Relaxed surfaces of CaIrO3 (P21/c)

Miller indices refer to the conventional cell with roughly a = 3.2 Å, b = 11.0 Å, c = 6.4 Å, beta = 93.3°. A slab's termination, or an adsorbate's site, needn't be the most stable one. Unless it was free, the lattice is the bulk crystal's, which may come from another functional.

A (011) slab (8 Ca, 8 Ir and 24 O atoms), relaxed in r2SCAN:
40
Lattice="3.2137 0 0 -0.3658 12.7521 0 0 0 26.1728" pbc="T T F"
O 2.588 1.221 7.685
Ca 0.935 2.734 8.261
O 0.934 5.122 8.389
O 0.633 11.66 8.553
Ir 2.572 0.031 9.164
Ca 1.989 9.893 9.34
O 2.044 7.447 9.457
Ir 2.466 5.361 9.58
O 0.954 1.09 9.867
O 2.52 3.434 9.855
Ir 0.413 7.383 10.764
O 0.84 5.419 10.857
O 0.344 9.346 10.858
O 1.842 11.605 10.888
Ir 0.199 12.71 11.516
Ca 0.79 3.051 11.697
O 1.997 7.437 12.033
O 2.149 1.007 12.172
Ca 1.885 9.875 12.683
O 2.331 4.3 12.998
O 0.151 11.677 13.175
Ca 0.598 6.102 13.49
O 0.699 2.217 14
O 0.485 8.54 14.14
Ca 2.058 0.173 14.475
Ir 2.283 3.266 14.656
O 0.641 4.371 15.285
O 2.138 6.63 15.315
O 1.642 10.558 15.316
Ir 2.07 8.593 15.408
O 1.894 2.134 16.305
O -0.038 12.543 16.317
Ir 0.016 10.615 16.593
O 0.438 8.529 16.716
Ca 0.493 6.083 16.833
Ir 0.276 3.193 17.009
O 1.849 4.317 17.619
O 1.548 10.854 17.784
Ca 1.913 0.49 17.912
O 0.26 2.003 18.488

A (010) slab (4 Ca, 4 Ir and 12 O atoms), relaxed in r2SCAN:
20
Lattice="3.2137 0 0 -0.3658 6.4122 0 0 0 25.1211" pbc="T T F"
O 0.428 5.347 7.635
Ca 2.386 0.359 8.173
O 2.04 3.067 8.525
Ir 0.388 4.191 9.166
O 0.83 1.101 9.824
O 1.989 5.258 9.856
Ir 2.42 2.22 10.381
O 0.778 3.318 10.971
Ca 0.539 5.904 11.75
O 2.444 1.298 12.104
O 2.261 4.504 13.017
Ca 0.722 2.698 13.371
O 0.961 0.112 14.15
Ir 2.237 5.426 14.741
O 2.172 2.052 15.265
O 0.647 4.307 15.297
Ir 0.571 0.985 15.956
O 1.857 6.273 16.597
Ca 2.203 3.565 16.948
O 0.611 2.141 17.486

A (102) slab (20 Ca, 20 Ir and 60 O atoms), relaxed in r2SCAN:
100
Lattice="9.3416 0 0 0 11.0226 0 0 0 25.4584" pbc="T T F"
Ca 3.705 7.574 7.626
Ca 8.376 8.96 7.626
O 8.496 6.527 7.662
O 6.108 7.841 7.679
O 1.438 8.693 7.679
O 3.826 10.007 7.662
O 1.936 5.905 7.848
O 6.606 10.629 7.848
Ir 6.746 6.154 8.31
Ir 2.076 10.38 8.31
Ir 5.052 0.398 8.368
Ir 0.381 5.114 8.368
O 3.067 1.162 8.556
O 7.737 4.35 8.556
O 4.688 5.625 8.589
O 0.017 10.909 8.589
O 5.767 2.074 8.984
Ca 8.376 2.088 9.036
O 1.096 3.437 8.984
Ca 3.705 3.423 9.036
Ca 1.35 7.488 9.797
Ca 6.021 9.046 9.797
O 3.748 7.879 9.909
O 8.418 8.655 9.909
O 9.126 5.556 10.237
O 6.272 6.671 10.166
O 1.601 9.863 10.166
O 4.455 10.977 10.237
Ir 2.58 0.619 10.491
Ir 7.25 4.893 10.491
Ir 4.361 6.106 10.497
Ir 9.032 10.428 10.497
O 0.612 1.236 10.783
O 5.283 4.275 10.783
O 2.408 5.628 10.858
O 7.078 10.906 10.858
O 3.326 2.318 11.088
O 7.997 3.193 11.088
Ca 5.809 1.869 11.289
Ca 1.138 3.642 11.289
Ca 8.303 7.424 11.996
Ca 3.633 9.11 11.996
O 1.417 7.867 12.146
O 6.087 8.667 12.146
O 2.193 0.084 12.392
O 6.864 5.427 12.392
O 4.042 6.717 12.413
O 8.713 9.817 12.413
Ir 0.245 0.636 12.704
Ir 4.915 4.875 12.704
Ir 2.089 6.148 12.755
Ir 6.76 10.386 12.755
O 7.633 1.205 13.046
O 2.962 4.306 13.046
O 0.141 5.596 13.067
O 4.812 10.938 13.067
O 0.917 2.356 13.312
O 5.588 3.155 13.312
Ca 3.372 1.913 13.462
Ca 8.043 3.599 13.462
Ca 5.866 7.38 14.17
Ca 1.195 9.154 14.17
O 8.35 7.83 14.37
O 3.679 8.704 14.37
O 9.268 0.117 14.601
O 4.597 5.394 14.601
O 1.721 6.748 14.675
O 6.392 9.786 14.675
Ir 7.314 0.595 14.962
Ir 2.644 4.917 14.962
Ir 9.096 6.13 14.967
Ir 4.425 10.404 14.967
O 2.549 0.045 15.222
O 7.22 5.466 15.222
O 5.403 1.16 15.292
O 0.732 4.351 15.292
O 7.928 2.368 15.549
O 3.257 3.144 15.549
Ca 0.984 1.976 15.661
Ca 5.655 3.535 15.661
Ca 3.299 7.599 16.422
Ca 7.97 8.935 16.422
O 5.908 7.586 16.475
O 1.237 8.948 16.475
O 6.988 0.114 16.869
O 2.317 5.398 16.869
O 8.609 6.673 16.902
O 3.938 9.861 16.902
Ir 4.929 0.643 17.148
Ir 0.258 4.869 17.148
Ir 6.623 5.909 17.091
Ir 1.952 10.625 17.091
O 0.398 0.394 17.61
O 5.069 5.118 17.61
O 3.179 1.016 17.796
Ca 7.97 2.062 17.833
O 5.567 2.33 17.779
O 0.896 3.181 17.779
Ca 3.299 3.449 17.833
O 7.85 4.496 17.796

A (10-2) slab (20 Ca, 20 Ir and 60 O atoms), relaxed in r2SCAN:
100
Lattice="8.8239 0 0 0 11.0226 0 0 0 26.393" pbc="T T F"
O 1.565 1.152 7.703
Ca 6.174 2.038 7.653
O 3.873 2.4 7.739
O 8.285 3.112 7.739
Ca 1.762 3.473 7.653
O 5.977 4.359 7.703
Ir 3.295 0.63 8.331
Ir 7.707 4.881 8.331
O 3.703 5.607 8.269
O 8.115 10.926 8.269
O 5.244 0.111 8.635
O 0.832 5.4 8.635
Ir 5.425 5.988 8.808
Ir 1.013 10.546 8.808
O 7.345 6.724 9.178
O 2.933 9.809 9.178
Ca 2.398 7.438 9.406
Ca 6.81 9.096 9.406
O 4.778 7.663 9.564
O 0.366 8.871 9.564
Ca 8.476 1.92 9.86
Ca 4.064 3.591 9.86
O 6.137 2.345 9.976
O 1.725 3.167 9.976
O 3.676 1.175 10.207
O 8.088 4.336 10.207
Ir 5.555 0.59 10.606
Ir 1.143 4.922 10.606
O 5.865 5.54 10.725
O 1.453 10.994 10.725
O 7.428 0.05 10.982
O 3.016 5.462 10.982
Ir 7.712 6.12 11.116
Ir 3.3 10.414 11.116
O 0.781 6.739 11.502
O 5.193 9.795 11.502
Ca 4.678 7.42 11.847
O 7.068 7.801 11.789
O 2.656 8.733 11.789
Ca 0.266 9.114 11.847
Ca 1.897 1.94 12.215
Ca 6.309 3.571 12.215
O 8.361 2.316 12.273
O 3.949 3.195 12.273
O 5.846 1.21 12.565
O 1.434 4.302 12.565
Ir 7.738 0.601 12.939
Ir 3.326 4.91 12.939
O 8.028 5.565 13.089
O 3.617 10.969 13.089
O 0.806 0.053 13.304
O 5.218 5.458 13.304
Ir 1.096 6.113 13.454
Ir 5.508 10.421 13.454
O 2.988 6.721 13.828
O 7.4 9.813 13.828
O 0.474 7.827 14.12
O 4.886 8.707 14.12
Ca 6.937 7.452 14.178
Ca 2.525 9.082 14.178
Ca 4.157 1.909 14.546
Ca 8.569 3.602 14.546
O 1.767 2.29 14.604
O 6.179 3.222 14.604
O 8.053 1.227 14.891
O 3.641 4.284 14.891
Ir 1.123 0.609 15.277
Ir 5.535 4.903 15.277
O 1.407 5.561 15.411
O 5.819 10.973 15.411
O 2.97 0.029 15.668
O 7.382 5.483 15.668
Ir 3.28 6.101 15.787
Ir 7.692 10.433 15.787
O 5.159 6.686 16.186
O 0.747 9.848 16.186
O 2.697 7.856 16.417
O 7.109 8.678 16.417
Ca 0.358 7.431 16.533
Ca 4.77 9.103 16.533
O 4.056 2.152 16.829
O 8.468 3.359 16.829
Ca 6.437 1.926 16.987
Ca 2.025 3.585 16.987
O 1.49 1.213 17.215
O 5.902 4.298 17.215
Ir 3.41 0.477 17.585
Ir 7.822 5.034 17.585
O 3.591 5.622 17.758
O 8.003 10.912 17.758
O 5.132 0.096 18.124
O 0.72 5.415 18.124
Ir 5.539 6.141 18.062
Ir 1.127 10.393 18.062
O 7.269 6.663 18.69
Ca 2.661 7.549 18.74
O 4.962 7.911 18.654
O 0.55 8.623 18.654
Ca 7.073 8.985 18.74
O 2.858 9.871 18.69

A (131) slab (20 Ca, 20 Ir and 60 O atoms), relaxed in r2SCAN with the first 34 atoms held:
100
Lattice="7.3437 0 0 -2.6443 13.8697 0 0 0 26.1108" pbc="T T F"
O 4.615 0.848 11.107
O 0.329 7.788 11.1
Ca 6.708 2.371 11.238
Ca 2.253 0.201 11.346
Ir 3.96 10.976 11.258
O 2.202 9.933 11.583
Ir 2.55 3.543 11.91
Ir 5.282 4.973 11.97
O 2.986 12.452 12.298
Ca 5.58 8.315 12.534
Ca 1.125 6.145 12.643
Ir 1.228 11.41 12.622
O 0.16 0.728 12.781
O 3.218 7.669 12.774
O 2.742 1.878 13.049
O 0.785 3.452 12.957
O -0.537 10.424 12.985
O 3.524 4.935 13.061
O 4.159 10.258 13.125
O 5.481 3.361 13.154
O 6.106 6.085 13.33
O 0.404 13.014 13.337
Ca 5.141 0.667 13.468
Ir 2.394 9.273 13.489
Ca -1.958 12.367 13.576
O 0.636 8.23 13.813
Ir 0.984 1.84 14.141
Ir 3.716 3.27 14.2
O 1.42 10.749 14.528
Ca 4.013 6.612 14.765
Ca -0.442 4.442 14.873
Ir -0.339 9.707 14.852
O 1.651 5.965 15.004
O 3.292 12.895 15.011
O 0.487 0.926 6.604
Ir 7.042 0.857 8.108
O 0.638 6.08 8.147
Ca 4.763 9.378 8.276
O 2.239 9.464 8.336
O -0.797 11.07 8.348
Ca 1.34 11.899 8.262
O 3.111 4.079 8.414
Ir 1.434 7.757 8.361
O -0.519 8.299 8.509
O 5.249 0.043 8.605
O 5.594 5.572 8.615
O 3.328 7.001 8.578
O 6.31 2.46 8.833
O -0.073 13.652 8.788
Ca 0.91 4.003 9.005
Ca 3.904 1.982 9.087
Ir -1.669 12.638 9.109
O 3.812 11.629 9.32
Ir 3.932 5.322 9.586
Ir -0.524 6.639 9.671
O 7.221 0.269 10.047
Ca -0.112 9.927 10.341
Ir 2.826 13.12 10.402
O 1.734 2.408 10.539
O 4.872 9.385 10.537
Ca 2.942 7.944 10.639
O 4.318 3.666 10.736
O 2.25 5.135 10.741
O 1.05 12.097 10.747
O 5.094 6.674 10.816
O -0.366 4.994 10.879
O -1.677 11.968 10.954
O 6.632 1.819 15.231
O 5.299 8.715 15.156
O 1.172 0.139 15.295
O 4.016 1.678 15.37
O 1.948 3.147 15.375
O 2.572 8.586 15.364
Ca 0.68 12.738 15.472
O 4.531 4.405 15.572
O -1.25 11.298 15.574
Ir 0.796 7.562 15.709
Ca 3.734 10.755 15.77
O -0.955 6.544 16.064
Ir 6.79 0.174 16.44
Ir 2.334 1.491 16.525
O -0.191 9.054 16.79
Ca 2.362 4.831 17.023
Ir 5.291 8.044 17.001
Ca 5.356 2.81 17.105
O -0.044 4.353 17.278
O 3.694 7.03 17.323
O 0.672 1.241 17.496
O 1.017 6.77 17.506
O 0.294 13.681 17.533
O 4.141 12.383 17.601
O 3.155 2.734 17.697
Ca 2.282 8.784 17.849
O 4.419 9.613 17.763
O 1.382 11.219 17.774
Ca -1.141 11.305 17.834
Ir 2.187 12.926 17.75
O 5.628 0.733 17.964
Ir -0.777 5.956 18.003
O 5.779 5.887 19.507

A (112) slab (20 Ca, 20 Ir and 60 O atoms), relaxed in r2SCAN:
100
Lattice="9.3416 0 0 2.3371 11.2412 0 0 0 25.5677" pbc="T T F"
O 1.772 3.216 7.368
O 4.098 1.429 7.772
Ir 9.699 2.318 7.835
O 7.794 2.62 7.995
O 3.833 8.094 8.021
O 6.645 7.365 8.06
Ca 8.382 9.113 8.191
O 10.81 9.397 8.316
Ca 3.872 3.558 8.448
Ca 3.78 10.472 8.407
O 3.055 5.803 8.479
Ir 5.049 6.586 8.452
Ir 2.085 7.616 8.607
O 6.125 10.085 8.557
O 5.793 4.818 8.78
Ca 8.075 4.869 8.828
O 9.38 7.018 8.764
O 6.204 0.153 8.865
O 9.028 0.981 9.098
Ir 4.345 0.525 9.321
Ir 7.213 1.645 9.615
O 2.365 0.875 9.83
O 5.292 2.297 10.061
Ca 6.047 8.595 10.339
O 4.45 6.625 10.37
Ir 2.575 5.922 10.471
O 1.609 7.739 10.522
O 8.448 8.93 10.505
O 8.01 3.191 10.575
O 9.957 5.223 10.611
O 3.767 9.686 10.644
Ca 10.687 10.223 10.582
Ca 1.144 2.775 10.736
O 3.281 4.125 10.705
Ir 9.047 7.09 10.721
O 7.095 6.519 10.972
Ca 5.778 4.483 11.084
O 6.388 10.795 11.141
O 6.819 0.736 11.405
Ir 2.084 0.027 11.584
Ir 4.903 1.26 11.789
O 0.135 0.52 12.007
O 2.94 1.787 12.215
O 2.187 6.053 12.442
Ca 3.635 8.081 12.412
Ir 9.584 5.439 12.625
O 8.72 7.3 12.714
O 6.091 8.465 12.686
Ca 7.998 2.33 12.786
O 5.568 2.815 12.764
O 10.784 9.292 12.804
Ca 8.355 9.777 12.781
O 0.92 3.642 12.881
O 7.632 4.807 12.853
Ir 6.769 6.668 12.943
O 4.824 6.054 13.126
Ca 3.376 4.026 13.156
O 4.071 10.32 13.352
O 4.539 0.345 13.561
Ir 11.45 10.847 13.778
Ir 2.59 0.838 13.983
O 7.197 0.13 14.162
O 0.623 1.312 14.427
Ca 10.575 7.624 14.484
O 9.258 5.588 14.596
Ir 7.305 5.017 14.847
Ca 5.867 9.332 14.832
O 3.244 2.421 14.924
O 3.73 7.982 14.863
Ca 5.666 1.884 14.986
O 5.402 4.368 15.046
O 6.396 6.884 14.957
O 8.342 8.916 14.993
O 7.905 3.177 15.063
Ir 4.436 6.185 15.097
Ca 0.964 3.512 15.229
O 2.561 5.482 15.198
O 11.06 9.81 15.506
O 4.646 11.232 15.738
Ir 9.14 10.462 15.952
Ir 0.329 0.341 16.247
O 7.325 11.126 16.469
O 7.812 0.713 16.703
Ca 8.278 7.238 16.74
O 6.973 5.089 16.804
O 10.56 7.289 16.788
O 0.886 2.022 17.011
Ir 4.927 4.491 16.961
Ir 1.962 5.521 17.116
O 3.956 6.304 17.089
Ca 3.139 8.549 17.119
Ca 3.231 1.635 17.16
O 5.543 2.71 17.252
Ca 7.971 2.994 17.377
O 3.178 4.013 17.547
O 9.708 4.742 17.508
O 8.558 9.487 17.573
Ir 6.654 9.789 17.733
O 2.913 10.678 17.796
O 5.24 8.891 18.2

A (103) slab (24 Ca, 24 Ir and 72 O atoms), relaxed in r2SCAN:
120
Lattice="11.0226 0 0 0 11.8851 0 0 0 26.6167" pbc="T T F"
O 8.047 2.165 7.671
O 6.494 0.044 7.92
Ca 8.798 11.864 7.946
O 5.754 3.888 8.178
Ir 6.271 1.913 8.279
O 8.62 9.643 8.456
O 5.857 9.232 8.635
O 4.342 1.006 8.698
Ca 7.556 7.434 8.768
O 10.026 7.399 8.832
Ir 5.121 10.876 8.871
O 10.908 11.376 8.97
Ir 10.363 9.226 9.149
Ca 2.199 0.043 9.353
O 7.887 5.21 9.402
Ca 9.035 3.11 9.525
O 10.817 4.682 9.481
O 1.159 8.344 9.596
O 3.491 10.174 9.725
Ir 0.423 6.366 9.769
Ir 6.088 4.653 9.902
O 5.606 6.687 9.9
O 6.688 2.725 10.033
O 8.673 0.601 10.143
Ca 3.441 7.787 10.182
O 4.23 3.769 10.402
Ir 4.898 1.821 10.487
Ca 7.461 10.142 10.511
O 2.088 5.814 10.562
O 5.578 11.807 10.587
Ir 10.442 0.151 10.81
O 10.912 2.165 10.761
O 9.867 10.106 10.866
Ca 1.921 3.491 10.999
O 7.878 7.855 11.05
O 3.177 1.216 11.168
O 1.245 11.134 11.295
Ca 9.002 5.662 11.394
Ir 0.6 9.173 11.397
O 10.951 7.285 11.485
Ir 6.113 7.325 11.735
O 5.628 9.32 11.736
O 6.647 5.36 11.766
O 8.655 3.301 11.899
Ca 3.691 10.662 11.971
Ca 7.413 1.076 12.119
Ir 4.842 4.536 12.207
O 4.267 6.533 12.183
O 2.286 8.549 12.151
O 5.421 2.571 12.292
O 9.831 0.808 12.623
Ir 10.386 2.798 12.607
O 10.887 4.774 12.577
Ca 1.799 6.191 12.82
O 7.868 10.556 12.789
O 3.112 3.971 12.93
Ir 0.645 0.008 13.092
O 1.204 1.996 13.05
Ca 9.099 8.369 13.092
O 0.068 9.925 13.186
O 5.579 0.077 13.431
Ca 3.588 1.632 13.525
Ir 6.156 9.994 13.525
O 6.715 8.005 13.566
O 8.624 6.03 13.687
Ca 7.31 3.81 13.797
O 2.356 11.33 13.828
O 5.376 5.228 14.039
Ir 4.875 7.204 14.009
O 4.32 9.194 13.993
O 10.932 7.43 14.325
O 9.778 3.468 14.434
Ir 10.353 5.465 14.41
O 7.798 1.453 14.466
Ca 1.902 8.926 14.497
Ca 9.202 11.224 14.646
O 3.144 6.7 14.717
O 0.116 0.681 14.881
Ir 0.601 2.676 14.882
O 1.136 4.641 14.851
O 5.44 2.716 15.131
Ir 6.111 0.828 15.22
Ca 3.491 4.339 15.223
O 6.756 10.752 15.322
O 8.688 8.786 15.449
O 2.367 2.146 15.567
Ca 7.432 6.51 15.618
Ir 4.931 9.85 15.807
O 4.356 11.781 15.751
O 5.401 7.836 15.856
O 0.067 10.079 16.03
O 7.6 4.187 16.055
Ir 10.41 8.18 16.13
Ca 1.95 11.744 16.106
O 9.741 6.232 16.214
Ca 8.952 2.215 16.434
O 3.161 9.401 16.474
O 1.177 7.276 16.583
O 0.094 3.314 16.716
Ir 0.577 5.348 16.714
Ir 5.934 3.635 16.848
O 9.002 11.712 16.892
O 6.671 1.658 17.021
O 5.306 5.32 17.136
Ca 3.524 6.891 17.092
O 2.375 4.792 17.215
Ca 7.71 9.958 17.264
Ir 4.851 0.775 17.468
O 5.397 10.511 17.647
Ir 10.632 11.011 17.746
Ca 2.045 2.567 17.849
O 4.515 2.602 17.785
O 9.853 8.996 17.919
O 0.346 0.77 17.981
O 3.109 0.358 18.161
Ir 0.759 8.088 18.338
O 0.243 6.114 18.439
O 0.982 9.958 18.697
Ca 3.287 10.022 18.671
O 2.535 7.836 18.946

A (11-2) slab (20 Ca, 20 Ir and 60 O atoms), relaxed in r2SCAN:
100
Lattice="8.8239 0 0 -2.2077 11.2673 0 0 0 26.6824" pbc="T T F"
O 2.494 4.926 6.91
O 1.555 0.734 8.138
Ir 3.284 5.856 8.156
Ca 6.148 1.578 8.338
O 3.86 1.959 8.466
Ca 1.723 3.008 8.452
O 5.071 6.36 8.458
O 5.866 10.728 8.518
O 8.231 2.637 8.613
Ir 3.278 0.114 8.706
O 3.01 10.798 8.911
O 5.901 3.81 9.015
O 2.311 7.159 9.034
Ir -1.224 10.242 8.959
O 0.677 9.418 9.182
Ca -0.009 7.159 9.328
Ca 4.654 8.773 9.308
O 6.919 8.448 9.427
Ir 7.696 4.222 9.552
O 0.818 4.713 9.908
O 3.645 5.02 9.886
Ir 5.533 5.404 10.23
Ca 8.462 1.093 10.511
O 3.658 0.284 10.656
O 6.135 1.494 10.677
O 1.726 2.291 10.784
Ca 4.075 2.729 10.782
O 7.412 5.908 10.76
O -0.806 10.29 10.93
Ir 3.345 10.916 10.937
O 4.862 6.938 11.247
Ir 1.043 9.626 11.198
O 5.218 10.298 11.211
O 8.099 3.4 11.333
Ca 2.482 6.562 11.415
O 2.952 8.935 11.409
O 0.397 7.816 11.534
Ca 6.801 8.222 11.745
Ir 1.175 3.872 11.796
O 5.821 4.484 12.05
O 3.054 4.334 12.311
Ir 7.693 4.96 12.576
Ca 1.904 0.675 12.746
O 8.349 1.037 12.929
O 3.634 11.128 12.977
O 3.953 1.861 13.082
Ca 6.28 2.29 13.107
O 0.78 5.458 13.086
O 1.4 9.763 13.222
Ir 5.538 10.476 13.23
Ir 3.293 9.154 13.453
O -1.393 9.867 13.46
O 1.434 2.905 13.596
Ca 4.759 6.073 13.576
O 7.086 6.502 13.6
O 5.197 8.503 13.705
O 2.689 7.325 13.753
Ca 0.311 7.688 13.937
Ir 3.346 3.403 14.106
O 7.984 4.029 14.371
O 5.218 3.879 14.632
Ca 4.237 0.141 14.938
Ir 1.04 4.49 14.887
O 1.818 0.547 15.148
Ca -0.268 1.801 15.267
O 2.94 4.963 15.35
O 5.878 10.696 15.273
O 6.177 1.425 15.435
O 3.613 9.332 15.471
Ir -1.036 10.005 15.484
Ir 5.486 8.714 15.745
O 0.813 9.34 15.752
O 3.627 2.455 15.922
Ca 6.963 5.634 15.901
O 0.488 6.072 15.898
O 4.904 6.869 16.005
O -1.443 8.079 16.027
Ca 2.577 7.27 16.172
Ir 5.506 2.959 16.453
O 7.394 3.343 16.796
O 1.397 3.65 16.775
Ir 3.343 4.141 17.13
O 1.912 11.182 17.256
Ca 2.223 1.204 17.354
Ca 4.177 10.857 17.374
O -0.67 10.212 17.5
O -0.096 1.204 17.648
O 5.138 4.553 17.667
Ir 1.231 9.388 17.723
O 5.821 8.832 17.771
Ir -1.063 8.249 17.976
O 2.808 5.726 18.07
O 5.967 2.003 18.225
Ca 0.492 5.355 18.23
O 7.179 6.404 18.217
O 2.965 8.902 18.164
Ca 4.891 6.785 18.344
Ir 7.754 2.507 18.526
O 0.66 7.629 18.545
O -0.279 3.437 19.773

A (13-1) slab (20 Ca, 20 Ir and 60 O atoms), relaxed in r2SCAN with the first 35 atoms held:
100
Lattice="7.0162 0 0 3.1027 14.1116 0 0 0 26.3095" pbc="T T F"
O 3.268 0.137 11.097
Ca 1.363 1.626 11.301
O 1.362 4.107 11.32
O 3.359 5.632 11.325
O 2.913 11.126 11.29
Ca 8.626 13.525 11.412
O 7.909 6.836 11.544
Ir 4.568 10.067 11.715
Ir 5.304 2.849 11.917
O 6.215 8.951 12.098
O 5.208 11.936 12.265
Ir 3.016 3.927 12.447
Ir 6.856 10.821 12.649
O 3.514 14.052 12.82
O 4.961 1.144 13.039
O 6.959 2.669 13.044
Ca 2.797 7.362 12.951
Ca 6.958 5.15 13.063
O 8.51 9.761 13.074
O 5.053 6.639 13.267
O 7.675 12.415 13.391
O 2.666 2.274 13.614
O 4.664 3.798 13.619
O 4.218 9.292 13.584
Ca 5.77 13.904 13.595
Ca 2.914 11.691 13.707
O 2.197 5.002 13.838
Ir 5.872 8.233 14.009
Ir 6.609 1.015 14.211
O 7.52 7.117 14.393
O 6.513 10.102 14.56
Ir 4.321 2.093 14.741
Ir 8.16 8.987 14.943
O 4.819 12.218 15.114
Ca 4.102 5.528 15.246
O 0.724 0.985 6.39
O 6.146 9.152 7.72
O 3.842 12.595 7.687
Ir 1.242 0.316 7.867
Ir 7.193 7.85 8.313
O 4.838 3.515 8.416
Ca 7.272 11.373 8.362
O 2.292 4.624 8.612
Ca 3.892 8.616 8.578
O 6.043 13.476 8.55
O 2.312 10.337 8.767
O 1.812 1.793 8.889
O 4.422 6.428 8.942
Ca 7.088 3.59 9.041
Ca 4.141 1.305 9.119
O 7.129 6.047 9.07
O 1.9 7.474 9.061
O 8.681 12.945 9.143
Ir 3.268 11.928 9.404
Ir 3.995 4.681 9.589
O 4.931 10.748 9.787
O 3.974 13.744 9.932
Ir 1.736 5.784 10.143
Ir 5.579 12.643 10.35
O 6.119 1.794 10.506
Ca 8.509 9.277 10.723
O 3.637 2.97 10.755
O 5.692 4.517 10.785
O 7.217 11.55 10.794
Ca 5.599 6.908 10.87
O 3.713 8.483 10.986
O 1.232 0.811 15.338
Ca 1.294 3.279 15.281
O 2.761 7.921 15.379
O 9.334 13.458 15.366
O 6.341 4.81 15.573
O 9.015 10.573 15.677
Ca 7.153 12.176 15.802
O 3.95 0.452 15.923
O 6.011 2.022 15.911
O 5.497 7.497 15.878
Ca 4.227 9.815 15.921
O 3.492 3.167 16.147
Ir 7.143 6.427 16.291
Ir 3.98 13.267 16.519
O 1.695 5.237 16.658
O 7.819 8.282 16.875
Ir 5.672 0.308 17.085
Ir 2.472 7.043 17.211
Ca 5.303 3.72 17.549
O 3.817 11.573 17.596
O 5.609 12.97 17.584
O 4.01 6.009 17.654
Ca 2.661 1.225 17.79
O 8.326 12.668 17.759
O 3.39 8.649 17.866
O 0.379 0.391 18.024
O 6.846 5.697 18.137
Ca 8.833 10.46 18.061
O 4.868 1.517 18.273
Ca 5.452 7.728 18.255
Ir 5.547 11.155 18.323
Ir 1.334 4.433 18.433
O 6.582 9.855 18.959
O 2.01 3.024 19.209

A (140) slab (20 Ca, 20 Ir and 60 O atoms), relaxed in r2SCAN:
100
Lattice="6.4226 0 0 0.7321 16.9178 0 0 0 25.6116" pbc="T T F"
O 5.637 16.385 7.369
O 2.53 13.735 7.514
O 5.897 2.089 7.749
Ca 0.686 8.221 7.999
Ir 2.592 12.061 7.954
O 0.789 4.135 8.218
Ca 4.921 4.196 8.213
O 3.275 8.177 8.175
O 1.613 10.343 8.26
O 5.612 6.488 8.424
Ir 5.963 0.301 8.502
Ir 1.293 2.323 8.598
O 3.026 2.923 8.582
Ca 3.873 15.408 8.609
O 3.705 10.974 9.058
O 2.264 0.601 9.224
O 5.715 9.156 9.363
O 0.729 15.448 9.431
Ca 6.103 11.458 9.521
Ir 4.503 7.585 9.606
O 4.983 13.595 9.634
Ir 2.668 9.377 9.676
Ca 0.757 5.544 9.942
O 6.485 1.529 10.003
O 3.318 5.935 10.17
O 1.489 7.797 10.304
Ca 3.904 1.703 10.485
O 5.354 4.02 10.501
O 4.904 16.188 10.521
Ir 1.763 16.751 10.601
O 1.74 10.52 10.925
Ca 3.223 12.675 10.894
Ir 5.984 14.649 10.904
O 5.556 6.734 11.17
O 3.678 8.502 11.201
O 2.66 15.092 11.224
O 0.623 12.963 11.364
Ca 6.287 9.104 11.65
O 4.934 11.144 11.629
Ir 4.35 5.151 11.724
Ir 2.487 6.915 11.802
O 1.899 0.984 11.917
Ca 0.483 2.948 11.988
O 6.941 16.025 12.091
O 3.131 3.56 12.248
O 1.265 5.342 12.357
O 4.839 13.813 12.38
O 5.062 1.563 12.561
Ir 1.469 14.333 12.646
Ca 4.248 16.363 12.727
Ca 3.089 10.17 12.884
Ir 5.869 12.201 12.965
O 1.543 8.053 13.051
O 2.499 12.721 13.231
O 5.341 4.273 13.255
O 3.475 6.056 13.363
O 6.819 10.509 13.52
Ca 6.122 6.668 13.623
O 4.707 8.632 13.694
Ir 4.119 2.7 13.81
Ir 2.256 4.465 13.888
Ca 0.319 0.511 13.962
O 2.403 15.389 13.982
O 6.715 13.571 14.248
O 2.928 1.114 14.41
O 1.05 2.882 14.441
O 4.677 11.442 14.387
Ir 1.353 11.884 14.708
Ca 4.115 13.859 14.718
O 5.598 16.013 14.687
Ir 5.575 9.782 15.01
O 1.252 5.595 15.111
Ca 2.702 7.913 15.127
O 2.434 10.346 15.091
O 5.117 1.819 15.307
O 3.288 3.681 15.441
O 6.543 8.087 15.609
Ca 5.849 4.072 15.67
Ir 3.938 0.238 15.935
Ir 2.102 2.03 16.005
O 2.355 12.939 15.977
Ca 1.235 15.076 16.09
O 0.891 0.459 16.249
O 6.609 11.085 16.18
O 4.342 9.015 16.388
O 3.633 15.559 16.554
O 3.58 6.693 17.03
Ir 5.313 7.293 17.013
Ca 3.465 11.126 17.003
Ir 0.642 9.315 17.11
O 0.993 3.128 17.188
O 3.331 1.439 17.437
Ca 1.685 5.419 17.399
O 5.816 5.48 17.393
O 5.724 16.191 17.352
Ca 5.92 1.394 17.613
Ir 4.746 14.472 17.658
O 0.709 7.527 17.863
O 4.808 12.799 18.097
O 1.701 10.148 18.242
